Relaxed structures from a DFT study of S on As's site at the Ga core of the Lomer edge dislocation in GaAs (F-43m)

They can include metastable forms and reference structures, such as a clean host or a free molecule. Learned potentials proposed many of the starting structures, and made any amorphous part.

The defect in the dipole's cell (As279Ga280S, charge +1), relaxed in r2SCAN:
560
Lattice="19.9079 -20.1493 -2.0116 19.9108 20.1493 1.9971 0 0 16.0337" pbc="T T T"
Ga 19.918 -18.005 -0.007
As 21.995 -16.556 -0.008
As 18.051 -16.509 -0.008
Ga 24.413 -12.276 -0.01
Ga 20.428 -12.248 -0.008
Ga 16.536 -12.139 -0.006
Ga 12.625 -11.975 -0.005
As 26.489 -10.868 -0.01
As 18.523 -10.751 -0.007
As 22.44 -10.808 -0.01
As 10.611 -10.669 -0.004
As 14.631 -10.674 -0.006
Ga 8.63 -6.672 -0.004
Ga 12.595 -6.675 -0.006
Ga 16.503 -6.571 -0.009
Ga 20.379 -6.486 -0.01
Ga 24.384 -6.47 -0.011
Ga 28.472 -6.379 -0.011
Ga 32.58 -6.381 -0.012
As 10.614 -5.359 -0.007
As 6.728 -5.215 -0.002
As 14.508 -5.232 -0.009
As 18.368 -5.052 -0.012
As 22.327 -5.034 -0.01
As 26.363 -4.978 -0.011
As 34.69 -4.978 -0.012
As 30.527 -4.857 -0.012
Ga 11.844 -1.261 0.012
Ga 9.406 -1.213 0.01
Ga 15.778 -0.898 -0.037
Ga 5.54 -0.813 0.003
Ga 19.737 -0.763 -0.011
Ga 1.524 -0.746 -0.002
Ga 23.752 -0.706 -0.01
Ga 37.312 -0.701 -0.014
Ga 27.831 -0.624 -0.011
Ga 33.227 -0.621 -0.013
As 19.54 -19.406 1.998
Ga 18.275 -15.095 1.997
Ga 22.23 -15.139 1.999
As 20.309 -13.667 1.998
As 24.309 -13.719 2.001
As 16.465 -13.514 1.999
Ga 18.528 -9.361 1.998
Ga 22.452 -9.367 1.996
Ga 26.494 -9.385 1.998
Ga 30.52 -9.4 1.994
Ga 10.611 -9.329 2
Ga 14.622 -9.331 1.999
As 8.604 -8.011 2.001
As 12.62 -8.013 1.999
As 16.576 -7.934 1.998
As 20.471 -7.903 1.997
As 24.46 -7.927 1.996
As 28.51 -7.876 1.994
Ga 10.614 -4.034 2
Ga 6.846 -3.854 2.001
Ga 14.408 -3.884 1.999
Ga 18.196 -3.652 1.997
Ga 22.153 -3.607 1.996
Ga 26.234 -3.524 1.994
Ga 34.825 -3.522 1.992
Ga 30.53 -3.363 1.993
As 8.799 -2.503 2
As 12.458 -2.536 2
As 16.149 -2.25 1.998
As 5.117 -2.209 2.003
As 20.074 -2.163 1.997
As 24.076 -2.124 1.995
As 36.985 -2.12 1.99
As 28.233 -2.026 1.994
As 32.825 -2.025 1.992
Ga 13.759 1.591 1.998
Ga 8.012 1.988 2.002
Ga 3.983 2.099 2.004
Ga 17.316 2.067 1.997
Ga 21.243 2.135 1.996
Ga 25.15 2.203 1.996
Ga 35.908 2.205 1.99
Ga 28.797 2.683 1.993
Ga 32.256 2.683 1.992
S 10.211 3.329 2.001
As 6.118 3.518 2.002
As 15.167 3.516 1.998
As 19.171 3.594 1.997
As 23.097 3.641 1.996
As 26.779 3.937 1.994
As 34.274 3.936 1.992
As 30.526 4.281 1.993
Ga 12.624 7.72 2
Ga 8.573 7.751 2.001
Ga 16.706 7.869 1.998
Ga 20.703 7.902 1.997
Ga 24.596 8.011 1.995
Ga 28.508 8.174 1.994
As 10.608 9.244 2
As 14.623 9.26 1.999
As 18.686 9.335 1.998
As 22.609 9.399 1.995
As 26.501 9.476 1.994
Ga 24.644 13.592 1.995
Ga 16.759 13.677 1.999
Ga 20.77 13.674 1.997
As 18.817 15.119 1.997
As 22.783 15.114 1.996
Ga 19.935 -18.005 4.002
As 22.027 -16.563 4.001
As 18.062 -16.511 4.001
Ga 24.414 -12.274 4.007
Ga 20.429 -12.247 4.003
Ga 16.537 -12.139 4.003
Ga 12.625 -11.975 4.004
As 26.493 -10.872 4.004
As 18.524 -10.751 4.003
As 22.441 -10.807 4.003
As 10.611 -10.669 4.005
As 14.632 -10.674 4.003
Ga 8.63 -6.671 4.006
Ga 12.596 -6.675 4.004
Ga 16.503 -6.571 4.005
Ga 20.379 -6.485 4.003
Ga 24.384 -6.47 4.001
Ga 28.472 -6.38 3.999
Ga 32.58 -6.381 3.997
As 10.614 -5.359 4.006
As 6.728 -5.215 4.004
As 14.508 -5.232 4.008
As 18.368 -5.052 4.006
As 22.327 -5.034 4.002
As 26.363 -4.979 3.999
As 34.69 -4.979 3.996
As 30.527 -4.857 3.998
Ga 11.844 -1.261 3.987
Ga 9.406 -1.212 3.99
Ga 15.778 -0.898 4.032
Ga 5.541 -0.812 4.002
Ga 19.737 -0.762 4.004
Ga 1.524 -0.746 4.009
Ga 23.752 -0.706 4.001
Ga 37.312 -0.701 3.995
Ga 27.831 -0.623 3.999
Ga 33.227 -0.621 3.997
As 7.749 0.554 3.996
As 3.658 0.696 4.01
As 17.606 0.673 4.011
As 21.616 0.738 4.003
As 25.638 0.815 4.001
As 35.421 0.817 3.995
As 29.284 1.345 3.998
As 31.769 1.346 3.997
Ga 10.487 4.677 3.991
Ga 6.349 4.929 4.022
Ga 14.831 4.914 4.032
Ga 18.893 5.008 4.006
Ga 22.857 5.054 4.001
Ga 26.68 5.308 3.999
Ga 34.364 5.308 3.996
Ga 30.522 5.58 3.997
As 12.615 6.177 3.975
As 8.513 6.26 4.013
As 16.794 6.414 4.003
As 20.817 6.48 4.002
As 24.666 6.635 4
As 28.514 6.841 3.998
As 32.53 6.841 3.997
Ga 14.636 10.751 4.004
Ga 18.685 10.782 4.002
Ga 22.611 10.793 4
Ga 26.513 10.82 3.999
As 16.672 12.215 4.003
As 24.563 12.222 3.999
As 12.627 12.27 4.004
As 20.668 12.25 4.001
Ga 22.975 16.526 4.001
Ga 19.004 16.55 4.002
As 21.085 18 4.001
As 13.583 0.433 4.082
As 19.544 -19.405 6.006
Ga 18.282 -15.095 6.005
Ga 22.246 -15.14 6.005
As 20.319 -13.671 6.005
As 24.335 -13.735 6.004
As 16.469 -13.516 6.007
Ga 18.528 -9.361 6.008
Ga 22.452 -9.366 6.007
Ga 26.496 -9.389 6.008
Ga 10.611 -9.328 6.009
Ga 14.622 -9.331 6.008
As 8.604 -8.01 6.011
As 12.62 -8.013 6.009
As 16.576 -7.935 6.01
As 20.471 -7.903 6.008
As 24.462 -7.928 6.006
As 28.512 -7.879 6.002
Ga 10.612 -4.019 6.005
Ga 14.388 -3.871 6.01
Ga 6.847 -3.85 6.004
Ga 18.192 -3.651 6.016
Ga 22.148 -3.604 6.006
Ga 26.233 -3.524 6.004
Ga 34.825 -3.523 6.001
Ga 30.53 -3.363 6.002
As 8.793 -2.489 5.996
As 12.446 -2.51 6.01
As 16.143 -2.253 6.039
As 5.118 -2.206 6.007
As 20.068 -2.16 6.011
As 24.073 -2.123 6.006
As 36.984 -2.12 5.999
As 28.232 -2.025 6.003
As 32.825 -2.025 6.001
Ga 8.159 1.916 6.01
Ga 13.078 1.93 6.014
Ga 4.032 2.099 6.014
Ga 17.21 2.087 6.008
Ga 21.208 2.141 6.005
Ga 25.137 2.204 6.004
Ga 35.915 2.206 5.999
Ga 28.792 2.683 6.002
Ga 32.257 2.683 6.001
As 10.598 3.1 5.962
As 6.219 3.472 6.013
As 15.017 3.466 6.016
As 19.112 3.584 6.007
As 23.076 3.638 6.005
As 26.771 3.936 6.003
As 34.277 3.935 6
As 30.524 4.28 6.001
Ga 8.577 7.742 6.025
Ga 12.614 7.698 5.997
Ga 16.709 7.868 6.008
Ga 20.704 7.903 6.007
Ga 24.597 8.012 6.004
Ga 28.508 8.174 6.003
As 10.609 9.239 6.007
As 14.617 9.249 6
As 18.687 9.337 6.007
As 22.61 9.4 6.004
As 26.502 9.476 6.004
Ga 24.644 13.592 6.003
Ga 16.759 13.676 6.007
Ga 20.77 13.674 6.005
As 18.817 15.119 6.006
As 22.783 15.114 6.005
Ga 19.939 -18.004 8.009
As 22.033 -16.564 8.008
As 18.065 -16.511 8.009
Ga 24.426 -12.282 8.007
Ga 20.434 -12.249 8.009
Ga 16.538 -12.14 8.011
Ga 12.625 -11.976 8.012
As 26.508 -10.886 8.007
As 18.527 -10.754 8.011
As 22.449 -10.814 8.007
As 10.611 -10.669 8.013
As 14.632 -10.676 8.012
Ga 8.63 -6.666 8.013
Ga 12.591 -6.67 8.012
Ga 16.496 -6.566 8.012
Ga 20.376 -6.483 8.013
Ga 24.382 -6.468 8.008
Ga 28.473 -6.381 8.006
Ga 32.581 -6.383 8.005
As 10.611 -5.35 8.011
As 6.727 -5.211 8.01
As 14.501 -5.226 8.015
As 18.363 -5.051 8.019
As 22.324 -5.031 8.01
As 26.363 -4.979 8.007
As 34.69 -4.98 8.005
As 30.527 -4.858 8.006
Ga 9.393 -1.229 8.011
Ga 11.827 -1.234 8.012
Ga 5.542 -0.819 8.015
Ga 15.687 -0.822 8.014
Ga 1.528 -0.744 8.017
Ga 19.706 -0.75 8.01
Ga 23.739 -0.702 8.008
Ga 37.314 -0.7 8.003
Ga 27.826 -0.622 8.007
Ga 33.228 -0.621 8.005
As 7.741 0.535 8.014
As 13.478 0.532 8.011
As 3.665 0.695 8.017
As 17.564 0.689 8.013
As 21.595 0.742 8.01
As 25.629 0.816 8.009
As 35.423 0.818 8.003
As 29.281 1.346 8.006
As 31.767 1.345 8.005
Ga 10.608 4.636 7.995
Ga 6.389 4.915 8.017
Ga 14.834 4.916 8.019
Ga 18.89 5.009 8.012
Ga 22.854 5.055 8.009
Ga 26.679 5.308 8.007
Ga 34.367 5.308 8.005
Ga 30.523 5.579 8.006
As 8.572 6.214 8.01
As 12.647 6.205 8.009
As 16.798 6.412 8.011
As 20.816 6.478 8.01
As 24.665 6.634 8.008
As 28.514 6.84 8.007
As 32.531 6.84 8.005
Ga 10.617 10.745 8.013
Ga 14.634 10.745 8.009
Ga 18.686 10.783 8.011
Ga 22.611 10.794 8.008
Ga 26.513 10.821 8.008
As 16.671 12.211 8.009
As 24.563 12.223 8.007
As 12.628 12.268 8.012
As 20.668 12.251 8.009
Ga 19.003 16.549 8.011
Ga 22.977 16.528 8.007
As 21.084 17.999 8.01
As 19.544 -19.405 10.013
Ga 18.282 -15.095 10.013
Ga 22.246 -15.14 10.011
As 20.319 -13.672 10.012
As 24.335 -13.735 10.01
As 16.47 -13.517 10.015
Ga 18.526 -9.361 10.013
Ga 22.453 -9.368 10.009
Ga 26.496 -9.389 10.005
Ga 10.609 -9.327 10.017
Ga 14.619 -9.33 10.015
As 8.603 -8.007 10.018
As 12.616 -8.011 10.016
As 16.574 -7.935 10.014
As 20.471 -7.907 10.012
As 24.462 -7.929 10.008
As 28.512 -7.879 10.01
Ga 10.612 -4.02 10.017
Ga 6.842 -3.856 10.018
Ga 14.384 -3.863 10.016
Ga 18.167 -3.628 10.014
Ga 22.14 -3.6 10.012
Ga 26.229 -3.522 10.01
Ga 34.825 -3.523 10.009
Ga 30.528 -3.363 10.009
As 8.788 -2.501 10.017
As 12.441 -2.505 10.017
As 5.114 -2.21 10.019
As 16.112 -2.217 10.014
As 20.056 -2.153 10.014
As 24.066 -2.121 10.012
As 36.985 -2.12 10.007
As 28.228 -2.025 10.011
As 32.825 -2.025 10.009
Ga 8.169 1.915 10.018
Ga 13.043 1.918 10.015
Ga 4.04 2.099 10.02
Ga 17.187 2.099 10.014
Ga 21.199 2.144 10.013
Ga 25.133 2.205 10.012
Ga 35.916 2.206 10.007
Ga 28.791 2.683 10.01
Ga 32.256 2.683 10.009
As 10.608 3.108 10.017
As 6.228 3.471 10.018
As 14.994 3.464 10.015
As 19.103 3.583 10.014
As 23.072 3.638 10.013
As 26.769 3.935 10.011
As 34.277 3.934 10.009
As 30.523 4.28 10.01
Ga 8.597 7.717 10.018
Ga 12.628 7.715 10.017
Ga 16.712 7.866 10.015
Ga 20.705 7.903 10.014
Ga 24.597 8.012 10.012
Ga 28.508 8.174 10.011
As 10.614 9.238 10.017
As 14.627 9.256 10.016
As 18.689 9.337 10.015
As 22.611 9.401 10.013
As 26.502 9.476 10.012
Ga 24.645 13.594 10.01
Ga 16.757 13.672 10.016
Ga 20.771 13.675 10.013
As 18.816 15.117 10.015
As 22.783 15.116 10.012
Ga 19.935 -18.005 12.017
As 22.027 -16.563 12.015
As 18.062 -16.511 12.017
Ga 24.415 -12.275 12.008
Ga 20.429 -12.248 12.015
Ga 16.536 -12.14 12.018
Ga 12.624 -11.976 12.019
As 26.493 -10.873 12.009
As 18.523 -10.753 12.017
As 22.441 -10.809 12.013
As 10.61 -10.669 12.02
As 14.631 -10.675 12.018
Ga 8.63 -6.667 12.022
Ga 12.591 -6.67 12.02
Ga 16.496 -6.567 12.017
Ga 20.376 -6.484 12.012
Ga 24.382 -6.47 12.012
Ga 28.471 -6.38 12.012
Ga 32.58 -6.381 12.013
As 10.611 -5.35 12.022
As 6.727 -5.211 12.026
As 14.502 -5.227 12.017
As 18.364 -5.051 12.008
As 22.324 -5.033 12.014
As 26.361 -4.978 12.013
As 34.69 -4.979 12.013
As 30.526 -4.858 12.013
Ga 9.393 -1.229 12.023
Ga 11.827 -1.234 12.022
Ga 5.542 -0.819 12.024
Ga 15.687 -0.822 12.015
Ga 1.528 -0.744 12.024
Ga 19.707 -0.75 12.017
Ga 23.739 -0.703 12.016
Ga 37.314 -0.7 12.011
Ga 27.825 -0.622 12.015
Ga 33.227 -0.621 12.013
As 7.741 0.535 12.023
As 13.478 0.532 12.019
As 3.665 0.695 12.023
As 17.565 0.689 12.014
As 21.595 0.742 12.016
As 25.629 0.816 12.016
As 35.422 0.817 12.011
As 29.281 1.346 12.014
As 31.767 1.345 12.013
Ga 10.608 4.636 12.039
Ga 6.389 4.915 12.021
Ga 14.834 4.916 12.012
Ga 18.89 5.009 12.017
Ga 22.854 5.054 12.017
Ga 26.679 5.308 12.015
Ga 34.367 5.307 12.012
Ga 30.523 5.579 12.014
As 8.572 6.214 12.025
As 12.647 6.205 12.024
As 16.798 6.412 12.019
As 20.816 6.478 12.018
As 24.665 6.634 12.016
As 28.514 6.84 12.015
As 32.531 6.84 12.013
Ga 10.617 10.744 12.021
Ga 14.634 10.744 12.024
Ga 18.686 10.783 12.019
Ga 22.613 10.796 12.016
Ga 26.513 10.823 12.015
As 16.671 12.211 12.022
As 24.564 12.227 12.016
As 12.628 12.268 12.022
As 20.669 12.252 12.018
Ga 19.003 16.55 12.018
Ga 22.975 16.526 12.017
As 21.084 18 12.017
As 19.54 -19.406 14.021
Ga 18.275 -15.095 14.021
Ga 22.229 -15.139 14.018
As 20.308 -13.668 14.02
As 24.31 -13.72 14.014
As 16.465 -13.515 14.023
Ga 18.527 -9.362 14.021
Ga 22.451 -9.367 14.018
Ga 26.493 -9.385 14.015
Ga 30.52 -9.4 14.017
Ga 10.611 -9.328 14.025
Ga 14.621 -9.331 14.022
As 8.603 -8.011 14.025
As 12.619 -8.013 14.023
As 16.576 -7.935 14.02
As 20.47 -7.903 14.018
As 24.46 -7.927 14.017
As 28.509 -7.876 14.018
Ga 10.612 -4.019 14.028
Ga 14.388 -3.872 14.022
Ga 6.847 -3.85 14.031
Ga 18.192 -3.652 14.011
Ga 22.149 -3.605 14.018
Ga 26.232 -3.524 14.018
Ga 34.825 -3.523 14.017
Ga 30.529 -3.363 14.017
As 8.793 -2.49 14.037
As 12.446 -2.511 14.023
As 16.143 -2.253 13.989
As 5.118 -2.206 14.031
As 20.069 -2.161 14.016
As 24.073 -2.123 14.018
As 36.984 -2.12 14.015
As 28.231 -2.026 14.018
As 32.825 -2.025 14.017
Ga 8.158 1.916 14.027
Ga 13.078 1.93 14.017
Ga 4.032 2.098 14.027
Ga 17.209 2.087 14.019
Ga 21.208 2.141 14.021
Ga 25.137 2.204 14.021
Ga 35.914 2.206 14.015
Ga 28.792 2.683 14.019
Ga 32.256 2.683 14.017
As 6.219 3.472 14.024
As 15.017 3.466 14.015
As 19.112 3.583 14.021
As 23.076 3.638 14.021
As 26.771 3.935 14.019
As 34.277 3.935 14.017
As 30.524 4.28 14.018
Ga 8.577 7.742 14.01
Ga 12.614 7.698 14.036
Ga 16.709 7.868 14.022
Ga 20.705 7.904 14.02
Ga 24.596 8.012 14.019
Ga 28.508 8.174 14.018
As 10.609 9.239 14.027
As 14.617 9.248 14.032
As 18.687 9.337 14.023
As 22.61 9.401 14.02
As 26.502 9.477 14.019
Ga 24.645 13.594 14.022
Ga 16.759 13.676 14.024
Ga 20.771 13.675 14.023
As 18.817 15.119 14.022
As 22.783 15.116 14.023
As 10.598 3.1 14.072
As 13.583 0.433 15.948
As 7.748 0.554 16.041
As 3.658 0.696 16.031
As 17.605 0.672 16.016
As 21.616 0.737 16.023
As 25.638 0.815 16.024
As 35.421 0.817 16.019
As 29.284 1.345 16.023
As 31.769 1.346 16.021
Ga 10.487 4.677 16.043
Ga 6.349 4.928 16.016
Ga 14.831 4.914 15.999
Ga 18.893 5.008 16.021
Ga 22.857 5.054 16.025
Ga 26.68 5.308 16.023
Ga 34.363 5.308 16.021
Ga 30.522 5.58 16.022
As 8.513 6.259 16.023
As 16.794 6.414 16.027
As 20.817 6.48 16.025
As 24.666 6.635 16.023
As 28.514 6.841 16.023
As 32.529 6.841 16.021
Ga 14.636 10.751 16.028
Ga 18.685 10.783 16.027
Ga 22.611 10.794 16.025
Ga 26.513 10.821 16.024
As 16.672 12.215 16.028
As 24.563 12.223 16.025
As 12.627 12.27 16.029
As 20.668 12.251 16.026
Ga 22.977 16.528 16.027
Ga 19.004 16.55 16.027
As 21.085 18 16.025
As 12.615 6.177 16.058
